Relaxed surfaces of TiCuSe2 (R3m)

Miller indices refer to the conventional cell with roughly a = 3.6 Å, c = 19.8 Å. A slab's termination, or an adsorbate's site, needn't be the most stable one. Unless it was free, the lattice is the bulk crystal's, which may come from another functional.

A (10-14) slab (4 Cu, 8 Se and 4 Ti atoms), relaxed in r2SCAN with the first 8 atoms held:
16
Lattice="3.6566 0 0 0 7.8284 0 0 0 23.9511" pbc="T T F"
Se 1.828 5.988 10.017
Se 1.828 1.882 10.14
Ti 0 7.807 10.105
Cu 1.828 4.035 11.268
Se 0 7.696 12.683
Ti 1.828 1.687 12.772
Se 0 3.59 12.806
Cu 0 5.743 13.934
Se 0 4.319 7.215
Se 0 0.015 7.392
Ti 1.828 6.035 7.635
Cu 0 2.248 8.411
Cu 1.828 7.283 14.542
Ti 0 3.296 15.173
Se 1.828 1.588 15.533
Se 1.828 5.157 15.677

A (10-14) slab (4 Cu, 8 Se and 4 Ti atoms), relaxed in r2SCAN with the first 8 atoms held:
16
Lattice="3.6566 0 0 0 7.8284 0 0 0 23.9511" pbc="T T F"
Se 0 4.319 5.965
Se 0 0.015 6.142
Ti 1.828 6.035 6.385
Cu 0 2.248 7.161
Se 1.828 5.988 8.767
Se 1.828 1.882 8.89
Ti 0 7.807 8.855
Cu 1.828 4.035 10.018
Se 0 3.581 11.449
Se 0 7.6 11.442
Ti 1.828 1.674 11.597
Cu 0 5.627 12.775
Cu 1.828 7.203 13.26
Ti 0 3.195 13.842
Se 1.828 1.507 14.274
Se 1.828 5.058 14.423

A (10-14) slab with H added as an adsorbate (8 Cu, 1 H, 16 Se and 8 Ti atoms), relaxed in r2SCAN with the first 16 atoms held:
33
Lattice="7.3133 0 0 0 7.8284 0 0 0 23.9511" pbc="T T F"
Se 0 4.319 5.965
Se 3.657 4.319 5.965
Se 0 0.015 6.142
Se 3.657 0.015 6.142
Ti 1.828 6.035 6.385
Ti 5.485 6.035 6.385
Cu 0 2.248 7.161
Cu 3.657 2.248 7.161
Se 1.828 5.988 8.767
Se 5.485 5.988 8.767
Se 1.828 1.882 8.89
Se 5.485 1.882 8.89
Ti 0 7.807 8.855
Ti 3.657 7.807 8.855
Cu 1.828 4.035 10.018
Cu 5.485 4.035 10.018
Se 3.656 3.529 11.448
Se 7.312 7.528 11.431
Se 3.656 7.564 11.415
Ti 1.811 1.607 11.495
Ti 5.5 1.608 11.495
Se 0 3.545 11.482
Cu 7.311 5.543 12.841
Cu 3.653 5.603 12.755
Cu 1.814 7.179 13.199
Cu 5.495 7.18 13.196
Ti 3.655 3.215 13.85
Ti 7.309 3.172 14.046
Se 1.852 1.485 14.21
Se 5.456 1.483 14.211
Se 1.872 5.088 14.434
Se 5.437 5.089 14.434
H 7.308 3.35 15.738

A (10-14) slab with H added as an adsorbate (8 Cu, 1 H, 16 Se and 8 Ti atoms), relaxed in r2SCAN with the first 16 atoms held:
33
Lattice="7.3133 0 0 0 7.8284 0 0 0 23.9511" pbc="T T F"
Se 1.828 5.157 7.024
Se 5.485 5.157 7.024
Se 1.828 1.588 7.168
Se 5.485 1.588 7.168
Ti 0 3.296 7.528
Ti 3.657 3.296 7.528
Cu 1.828 7.283 8.16
Cu 5.485 7.283 8.16
Cu 0 5.743 8.767
Cu 3.657 5.743 8.767
Ti 1.828 1.687 9.929
Ti 5.485 1.687 9.929
Se 0 3.59 9.895
Se 3.657 3.59 9.895
Se 0 7.696 10.018
Se 3.657 7.696 10.018
Cu 1.828 4.016 11.45
Cu 5.485 3.976 11.44
Se 1.828 6.049 12.547
Se 5.485 6.033 12.469
Ti 0.045 0.048 12.579
Ti 3.612 0.048 12.579
Se 1.828 1.927 12.644
Se 5.485 1.894 12.609
Cu 3.681 2.208 14.321
Cu 7.289 2.208 14.321
Ti 5.485 6.02 14.869
Ti 1.828 5.843 15.154
Se 3.691 7.773 15.207
Se 7.279 7.773 15.207
Se 3.712 4.263 15.459
Se 7.258 4.263 15.459
H 1.828 6.427 16.741

A (10-14) slab with CO added as an adsorbate (1 C, 8 Cu, 1 O, 16 Se and 8 Ti atoms), relaxed in r2SCAN with the first 16 atoms held:
34
Lattice="7.3133 0 0 0 7.8284 0 0 0 23.9511" pbc="T T F"
Se 0 4.319 5.965
Se 3.657 4.319 5.965
Se 0 0.015 6.142
Se 3.657 0.015 6.142
Ti 1.828 6.035 6.385
Ti 5.485 6.035 6.385
Cu 0 2.248 7.161
Cu 3.657 2.248 7.161
Se 1.828 5.988 8.767
Se 5.485 5.988 8.767
Se 1.828 1.882 8.89
Se 5.485 1.882 8.89
Ti 0 7.807 8.855
Ti 3.657 7.807 8.855
Cu 1.828 4.035 10.018
Cu 5.485 4.035 10.018
Se 3.655 7.644 11.421
Se 3.657 3.55 11.454
Se 0 3.64 11.469
Se 0 7.58 11.453
Ti 1.734 1.706 11.624
Ti 5.579 1.705 11.623
Cu 3.652 5.631 12.705
Cu 0.001 5.62 12.864
Cu 1.847 7.216 13.197
Cu 5.463 7.212 13.188
Ti 3.66 3.247 13.852
Ti 7.309 3.177 13.946
Se 1.871 1.501 14.259
Se 5.441 1.494 14.258
Se 1.875 5.11 14.428
Se 5.436 5.113 14.426
C 7.302 3.206 16.055
O 7.296 3.205 17.193

A (10-14) slab with CO added as an adsorbate (1 C, 8 Cu, 1 O, 16 Se and 8 Ti atoms), relaxed in r2SCAN with the first 16 atoms held:
34
Lattice="7.3133 0 0 0 7.8284 0 0 0 23.9511" pbc="T T F"
Se 1.828 5.157 7.024
Se 5.485 5.157 7.024
Se 1.828 1.588 7.168
Se 5.485 1.588 7.168
Ti 0 3.296 7.528
Ti 3.657 3.296 7.528
Cu 1.828 7.283 8.16
Cu 5.485 7.283 8.16
Cu 0 5.743 8.767
Cu 3.657 5.743 8.767
Ti 1.828 1.687 9.929
Ti 5.485 1.687 9.929
Se 0 3.59 9.895
Se 3.657 3.59 9.895
Se 0 7.696 10.018
Se 3.657 7.696 10.018
Cu 1.828 4.022 11.414
Cu 5.485 4.014 11.434
Se 1.828 6.047 12.492
Se 5.485 6.08 12.459
Ti 0.058 0.088 12.563
Ti 3.597 0.088 12.563
Se 5.485 1.924 12.6
Se 1.828 1.969 12.637
Cu 3.676 2.316 14.278
Cu 7.293 2.316 14.279
Ti 5.484 6.07 14.859
Ti 1.828 6.155 14.975
Se 3.694 0.067 15.239
Se 7.275 0.067 15.24
Se 3.689 4.394 15.383
Se 7.28 4.394 15.384
C 1.83 6.099 17.141
O 1.831 6.074 18.274

A (10-14) slab (8 Cu, 16 Se and 8 Ti atoms), relaxed in r2SCAN with the first 16 atoms held:
32
Lattice="7.3133 0 0 0 7.8284 0 0 0 23.9511" pbc="T T F"
Se 0 4.319 5.965
Se 3.657 4.319 5.965
Se 0 0.015 6.142
Se 3.657 0.015 6.142
Ti 1.828 6.035 6.385
Ti 5.485 6.035 6.385
Cu 0 2.248 7.161
Cu 3.657 2.248 7.161
Se 1.828 5.988 8.767
Se 5.485 5.988 8.767
Se 1.828 1.882 8.89
Se 5.485 1.882 8.89
Ti 0 7.807 8.855
Ti 3.657 7.807 8.855
Cu 1.828 4.035 10.018
Cu 5.485 4.035 10.018
Se 0 3.575 11.449
Se 0.001 7.597 11.442
Se 3.656 7.594 11.443
Se 3.657 3.579 11.452
Ti 1.832 1.667 11.591
Ti 5.482 1.671 11.595
Cu 0.008 5.622 12.766
Cu 3.65 5.624 12.779
Cu 1.826 7.205 13.275
Cu 5.488 7.198 13.253
Ti 3.662 3.194 13.844
Ti 7.308 3.189 13.841
Se 1.829 1.507 14.274
Se 5.484 1.498 14.275
Se 1.827 5.053 14.423
Se 5.486 5.055 14.417
